Relaxed structures from a DFT study of the gas-phase reaction MoOCl4 + Si(OSiH3)3 → MoOCl3 + SiCl(OSiH3)3; second reactant: a molecular model of an E′ centre, surface modeled: silica

They can include metastable forms and fragments. Learned potentials proposed many of the starting structures.

The products' complex (4 Cl, 9 H, 1 Mo, 4 O and 4 Si atoms, doublet), relaxed in ωB97X-D3(BJ):
22
pbc="F F F"
Mo -1.979 -1.318 1.191
Cl -1.705 0.556 2.554
Cl -0.821 -2.619 2.654
Cl -1.408 -2.717 -0.588
Cl -2.396 0.452 -0.692
O -3.553 -1.676 1.415
Si 0.247 3.17 0.957
H 0.997 2.411 1.985
H -1.068 3.615 1.462
H 1.046 4.326 0.49
O 0.031 2.192 -0.371
Si -0.319 0.686 -0.741
O 0.13 -0.376 0.408
Si 1.619 -0.857 1.033
H 1.79 -2.296 0.767
H 2.62 -0.057 0.281
H 1.649 -0.522 2.467
O 0.201 0.294 -2.191
Si 0.629 -1.047 -3.079
H 1.387 -1.971 -2.204
H -0.588 -1.689 -3.62
H 1.491 -0.556 -4.177
